Relaxed structures from a DFT study of these cases:
- C in place of one Ni atom 0.2 Å below the Al/Ni-terminated NiAl(110) surface
- C in place of one Ni atom 2.1 Å below the Al/Ni-terminated NiAl(110) surface
- C in place of one Ni atom 4.2 Å below the Al/Ni-terminated NiAl(110) surface

They can include metastable forms, forms that only their symmetry keeps from distorting, and reference structures, such as a clean host or a free molecule. Many lattices were held, and may come from another functional. Learned potentials proposed many of the starting structures, and made any amorphous part.

A slab (36 Al, 1 C and 35 Ni atoms), relaxed in rev-vdW-DF2 with the first 24 atoms held:
72
Lattice="8.6358 0 0 -2.8786 8.1419 0 0 0 23.7" pbc="T T F"
Ni 0 0 5.5
Al 6.237 0.678 5.5
Ni 3.838 1.357 5.5
Al 1.439 2.035 5.5
Ni -0.96 2.714 5.5
Al 5.277 3.392 5.5
Ni 2.879 4.071 5.5
Al 0.48 4.75 5.5
Ni -1.919 5.428 5.5
Al 4.318 6.106 5.5
Ni 1.919 6.785 5.5
Al -0.48 7.463 5.5
Al 4.318 0 7.535
Ni 1.919 0.678 7.535
Al -0.48 1.357 7.535
Ni 5.757 2.035 7.535
Al 3.358 2.714 7.535
Ni 0.959 3.392 7.535
Al -1.439 4.071 7.535
Ni 4.798 4.75 7.535
Al 2.399 5.428 7.535
Ni 0 6.106 7.535
Al -2.399 6.785 7.535
Ni 3.838 7.463 7.535
Al 6.24 0.68 9.557
Ni 3.845 1.352 9.566
Al 1.444 2.029 9.583
Ni -0.955 2.716 9.553
Al 5.277 3.391 9.556
Ni 2.883 4.07 9.563
Al 0.476 4.761 9.573
Ni 6.71 5.43 9.562
Al 4.316 6.107 9.556
Ni 1.913 6.793 9.564
Al -0.481 7.46 9.586
Ni 5.756 8.137 9.576
Al 4.312 0.009 11.613
Al -0.469 1.357 11.595
Ni 5.772 2.035 11.579
Al 3.355 2.704 11.6
Ni 0.949 3.414 11.596
Al -1.436 4.071 11.577
Ni 4.788 4.745 11.578
Al 2.395 5.424 11.579
Al -2.397 6.789 11.614
Ni 3.835 7.471 11.579
Ni 1.929 0.646 11.657
Ni 0.003 6.113 11.679
Al 6.224 0.685 13.618
Al 1.425 2.063 13.587
Ni 7.659 2.724 13.593
Al 5.259 3.379 13.614
Ni 2.885 4.092 13.6
Ni 6.697 5.38 13.567
Al 4.349 6.106 13.613
Ni 1.985 6.774 13.571
Ni 8.626 0.011 13.656
Ni 3.813 1.354 13.651
Al 0.473 4.788 13.713
Al -0.466 7.416 13.758
Ni 5.701 2.005 15.549
Ni 0.966 3.364 15.537
Ni 3.814 7.442 15.547
Ni 1.815 0.955 15.639
Ni 4.881 4.768 15.553
Al -1.423 4.031 15.717
Al 2.421 5.394 15.715
Al 8.071 1.385 15.78
Al 3.384 2.799 15.78
Al -2.347 6.761 15.772
Al 1.417 8.071 15.769
C -0.442 7.35 15.875

A slab (36 Al, 1 C and 35 Ni atoms), relaxed in rev-vdW-DF2 with the first 24 atoms held:
72
Lattice="8.6358 0 0 -2.8786 8.1419 0 0 0 23.7" pbc="T T F"
Ni 0 0 5.5
Al 6.237 0.678 5.5
Ni 3.838 1.357 5.5
Al 1.439 2.035 5.5
Ni -0.96 2.714 5.5
Al 5.277 3.392 5.5
Ni 2.879 4.071 5.5
Al 0.48 4.75 5.5
Ni -1.919 5.428 5.5
Al 4.318 6.106 5.5
Ni 1.919 6.785 5.5
Al -0.48 7.463 5.5
Al 4.318 0 7.535
Ni 1.919 0.678 7.535
Al -0.48 1.357 7.535
Ni 5.757 2.035 7.535
Al 3.358 2.714 7.535
Ni 0.959 3.392 7.535
Al -1.439 4.071 7.535
Ni 4.798 4.75 7.535
Al 2.399 5.428 7.535
Ni 0 6.106 7.535
Al -2.399 6.785 7.535
Ni 3.838 7.463 7.535
Al 1.437 2.017 9.54
Al 0.474 4.759 9.545
Al 6.216 0.675 9.588
Ni 3.817 1.373 9.59
Ni -0.955 2.707 9.578
Al 5.278 3.387 9.566
Ni 2.892 4.071 9.554
Ni -1.925 5.441 9.561
Al 4.31 6.106 9.561
Ni 1.913 6.763 9.593
Al -0.479 7.466 9.567
Ni 5.742 8.128 9.565
Ni 0.825 3.327 11.467
Ni 4.882 4.787 11.55
Ni 1.905 0.686 11.602
Al 8.107 1.324 11.608
Al 7.182 4.063 11.603
Ni -0.005 6.103 11.605
Al -2.389 6.805 11.601
Ni 3.815 7.406 11.636
Al 1.422 8.136 11.611
Ni 5.691 2.057 11.659
Al 3.351 2.752 11.658
Al 2.414 5.393 11.655
C 2.142 3.811 12.891
Ni 0.031 0.023 13.619
Ni 7.661 2.713 13.643
Ni -1.899 5.416 13.602
Al 4.332 6.077 13.644
Al -0.473 7.461 13.638
Al 6.267 0.677 13.65
Ni 3.893 1.293 13.66
Al 1.462 2.079 13.676
Al 5.243 3.423 13.66
Al 0.523 4.728 13.674
Ni 1.923 6.86 13.653
Ni 1.957 0.722 15.554
Ni 5.735 2.045 15.567
Ni 4.829 4.777 15.61
Ni 0.054 6.092 15.558
Ni 3.849 7.423 15.552
Ni 0.895 3.359 15.702
Al 8.137 1.326 15.769
Al 3.357 2.762 15.762
Al 7.191 4.076 15.778
Al 2.423 5.387 15.758
Al -2.355 6.806 15.762
Al 1.457 8.136 15.803

A slab (36 Al, 1 C and 35 Ni atoms), relaxed in rev-vdW-DF2 with the first 24 atoms held:
72
Lattice="8.6358 0 0 -2.8786 8.1419 0 0 0 23.7" pbc="T T F"
Ni 0 0 5.5
Al 6.237 0.678 5.5
Ni 3.838 1.357 5.5
Al 1.439 2.035 5.5
Ni -0.96 2.714 5.5
Al 5.277 3.392 5.5
Ni 2.879 4.071 5.5
Al 0.48 4.75 5.5
Ni -1.919 5.428 5.5
Al 4.318 6.106 5.5
Ni 1.919 6.785 5.5
Al -0.48 7.463 5.5
Al 4.318 0 7.535
Ni 1.919 0.678 7.535
Al -0.48 1.357 7.535
Ni 5.757 2.035 7.535
Al 3.358 2.714 7.535
Ni 0.959 3.392 7.535
Al -1.439 4.071 7.535
Ni 4.798 4.75 7.535
Al 2.399 5.428 7.535
Ni 0 6.106 7.535
Al -2.399 6.785 7.535
Ni 3.838 7.463 7.535
Al 0.483 4.756 9.545
Al 4.316 6.109 9.545
Al 6.231 0.676 9.566
Ni 3.83 1.374 9.602
Al 1.438 2.027 9.564
Ni -0.955 2.709 9.55
Al 5.282 3.39 9.564
Ni 2.879 4.073 9.616
Ni -1.912 5.432 9.556
Ni 1.925 6.779 9.557
Al -0.472 7.466 9.568
Ni 5.749 8.133 9.556
Ni 0.873 3.397 11.533
Ni 4.85 4.809 11.535
Ni 1.92 0.684 11.602
Al -0.476 1.345 11.59
Ni 5.769 2.036 11.602
Al 3.347 2.76 11.649
Al 7.176 4.07 11.592
Al 2.406 5.41 11.642
Ni 0.022 6.071 11.597
Al -2.37 6.796 11.592
Ni 3.859 7.433 11.59
Al 1.452 8.124 11.583
Ni 0.043 0.016 13.609
Al 6.297 0.666 13.63
Ni -0.944 2.735 13.612
Al 0.511 4.745 13.635
Ni 6.672 5.414 13.616
Al 4.298 6.085 13.63
Ni 1.92 6.812 13.616
Al -0.489 7.421 13.633
Ni 3.923 1.163 13.668
Al 1.452 2.092 13.661
C 3.257 3.015 13.658
Al 5.245 3.418 13.67
Ni 1.953 0.656 15.573
Ni 5.787 1.991 15.584
Ni 0.867 3.417 15.649
Ni 4.832 4.84 15.647
Ni 0.01 6.067 15.569
Ni 3.861 7.432 15.559
Al 3.342 2.791 15.713
Al -0.461 1.325 15.753
Al 7.16 4.067 15.761
Al 2.396 5.424 15.762
Al -2.363 6.807 15.763
Al 1.463 8.103 15.819

A slab (36 Al, 1 C and 35 Ni atoms), relaxed in rev-vdW-DF2 with the first 24 atoms held:
72
Lattice="8.6358 0 0 -2.8786 8.1419 0 0 0 23.7" pbc="T T F"
Ni 0 0 5.5
Al 6.237 0.678 5.5
Ni 3.838 1.357 5.5
Al 1.439 2.035 5.5
Ni -0.96 2.714 5.5
Al 5.277 3.392 5.5
Ni 2.879 4.071 5.5
Al 0.48 4.75 5.5
Ni -1.919 5.428 5.5
Al 4.318 6.106 5.5
Ni 1.919 6.785 5.5
Al -0.48 7.463 5.5
Al 4.318 0 7.535
Ni 1.919 0.678 7.535
Al -0.48 1.357 7.535
Ni 5.757 2.035 7.535
Al 3.358 2.714 7.535
Ni 0.959 3.392 7.535
Al -1.439 4.071 7.535
Ni 4.798 4.75 7.535
Al 2.399 5.428 7.535
Ni 0 6.106 7.535
Al -2.399 6.785 7.535
Ni 3.838 7.463 7.535
Ni 0.002 0 9.56
Al 6.234 0.675 9.564
Ni 3.83 1.364 9.565
Al 1.434 2.042 9.559
Ni 7.671 2.718 9.577
Al 5.27 3.386 9.552
Ni 2.871 4.081 9.588
Al 0.475 4.755 9.569
Ni 6.705 5.419 9.573
Al 4.316 6.112 9.551
Ni 1.932 6.766 9.573
Al -0.472 7.451 9.572
Ni 1.922 0.698 11.567
Al 8.142 1.356 11.592
Ni 5.722 2.045 11.582
Al 3.342 2.751 11.629
Ni 0.924 3.398 11.601
Al 7.192 4.07 11.621
Ni 4.809 4.762 11.55
Ni 0.022 6.072 11.646
Al -2.382 6.785 11.589
Ni 3.848 7.438 11.587
Al 1.444 8.125 11.578
Al 2.401 5.393 11.676
Al 6.262 0.69 13.604
Ni 3.898 1.329 13.575
Al 1.493 2.044 13.573
Ni -0.924 2.726 13.639
Al 5.253 3.423 13.603
Ni 6.707 5.434 13.637
Al 4.277 6.045 13.611
Ni 1.905 6.832 13.647
Al -0.495 7.498 13.575
Ni 5.737 8.123 13.583
Al 0.524 4.753 13.716
Ni 1.955 0.708 15.52
Ni 5.829 2.104 15.521
Ni 3.826 7.426 15.52
Ni 4.859 4.766 15.587
Ni -0.054 6.447 15.64
Al 8.134 1.267 15.749
Al 3.46 2.724 15.715
Ni 1.078 3.073 15.661
Al 4.391 0.12 15.772
Al -1.389 4.106 15.778
Al 2.473 5.409 15.775
Al 6.206 6.84 15.767
C 0.554 4.768 15.98

A slab (36 Al, 1 C and 35 Ni atoms), relaxed in rev-vdW-DF2 with the first 24 atoms held:
72
Lattice="8.6358 0 0 -2.8786 8.1419 0 0 0 23.7" pbc="T T F"
Ni 0 0 5.5
Al 6.237 0.678 5.5
Ni 3.838 1.357 5.5
Al 1.439 2.035 5.5
Ni -0.96 2.714 5.5
Al 5.277 3.392 5.5
Ni 2.879 4.071 5.5
Al 0.48 4.75 5.5
Ni -1.919 5.428 5.5
Al 4.318 6.106 5.5
Ni 1.919 6.785 5.5
Al -0.48 7.463 5.5
Al 4.318 0 7.535
Ni 1.919 0.678 7.535
Al -0.48 1.357 7.535
Ni 5.757 2.035 7.535
Al 3.358 2.714 7.535
Ni 0.959 3.392 7.535
Al -1.439 4.071 7.535
Ni 4.798 4.75 7.535
Al 2.399 5.428 7.535
Ni 0 6.106 7.535
Al -2.399 6.785 7.535
Ni 3.838 7.463 7.535
Al 6.239 0.674 9.534
Ni 2.834 4.057 9.482
Ni 3.861 1.402 9.588
Al 1.426 2.032 9.573
Ni 7.646 2.715 9.57
Al 5.274 3.431 9.591
Al 0.478 4.748 9.577
Ni -1.893 5.443 9.559
Al 4.344 6.08 9.595
Ni 1.967 6.763 9.585
Al -0.447 7.478 9.587
Ni -2.871 8.129 9.577
Ni 1.946 0.717 11.635
Al -0.459 1.357 11.595
Ni 5.806 1.969 11.56
Al 3.387 2.755 11.584
Ni 0.929 3.392 11.605
Al 7.146 4.095 11.594
Al 2.439 5.419 11.589
Al 6.239 6.759 11.597
Ni 3.834 7.543 11.565
Al 1.437 8.139 11.62
Ni 0.021 6.082 11.655
C 3.978 4.463 12.46
Al 6.191 0.666 13.629
Ni 3.789 1.374 13.64
Ni 7.606 2.72 13.578
Al 5.275 3.427 13.588
Al 4.329 6.08 13.593
Ni 1.879 6.758 13.644
Ni 5.712 8.091 13.595
Al 1.361 2 13.669
Al 0.433 4.728 13.685
Ni -1.873 5.458 13.682
Al -0.498 7.476 13.661
Ni 2.727 3.998 13.854
Ni 5.677 2.057 15.521
Ni 3.789 7.407 15.524
Ni 1.861 0.654 15.599
Ni 0.905 3.36 15.618
Ni 4.76 4.731 15.6
Ni -0.043 6.114 15.615
Al 8.082 1.338 15.754
Al 7.156 4.054 15.794
Al 6.182 6.772 15.786
Al 1.403 8.139 15.777
Al 3.307 2.668 15.859
Al 2.335 5.427 15.852

A slab (36 Al, 1 C and 35 Ni atoms), relaxed in rev-vdW-DF2 with the first 24 atoms held:
72
Lattice="8.6358 0 0 -2.8786 8.1419 0 0 0 23.7" pbc="T T F"
Ni 0 0 5.5
Al 6.237 0.678 5.5
Ni 3.838 1.357 5.5
Al 1.439 2.035 5.5
Ni -0.96 2.714 5.5
Al 5.277 3.392 5.5
Ni 2.879 4.071 5.5
Al 0.48 4.75 5.5
Ni -1.919 5.428 5.5
Al 4.318 6.106 5.5
Ni 1.919 6.785 5.5
Al -0.48 7.463 5.5
Al 4.318 0 7.535
Ni 1.919 0.678 7.535
Al -0.48 1.357 7.535
Ni 5.757 2.035 7.535
Al 3.358 2.714 7.535
Ni 0.959 3.392 7.535
Al -1.439 4.071 7.535
Ni 4.798 4.75 7.535
Al 2.399 5.428 7.535
Ni 0 6.106 7.535
Al -2.399 6.785 7.535
Ni 3.838 7.463 7.535
Al 6.246 0.657 9.533
Ni 2.79 4.075 9.507
Ni -1.875 5.485 9.504
Ni 3.834 1.36 9.554
Al 1.438 2.024 9.574
Ni -0.947 2.712 9.559
Al 5.264 3.43 9.59
Al 0.455 4.75 9.576
Al 4.324 6.082 9.606
Ni 1.937 6.75 9.573
Al -0.457 7.476 9.58
Ni -2.867 8.11 9.57
Ni 1.958 0.709 11.627
Al -0.429 1.352 11.604
Ni 5.838 1.832 11.592
Al 3.372 2.778 11.616
Ni 0.973 3.416 11.635
C 5.172 3.695 11.586
Al 7.152 4.095 11.616
Al 2.421 5.427 11.609
Ni -0.058 6.089 11.628
Al 6.214 6.769 11.609
Ni 3.832 7.487 11.595
Al 1.42 8.106 11.604
Ni 3.84 1.357 13.636
Ni -0.948 2.704 13.631
Al 5.257 3.449 13.582
Al 4.314 6.101 13.596
Ni 1.923 6.753 13.624
Ni -2.862 8.119 13.625
Al 6.245 0.658 13.668
Al 1.443 2.032 13.68
Ni 2.79 4.101 13.705
Al 0.441 4.752 13.684
Ni -1.893 5.509 13.713
Al -0.457 7.483 13.667
Ni 5.744 2.075 15.515
Ni 4.787 4.761 15.511
Ni 1.912 0.671 15.609
Ni 0.949 3.392 15.623
Ni 0.006 6.129 15.615
Ni 3.843 7.449 15.577
Al 4.33 0.01 15.779
Al 8.143 1.351 15.778
Al 3.362 2.718 15.769
Al 7.183 4.08 15.779
Al 2.391 5.446 15.816
Al 6.225 6.797 15.817
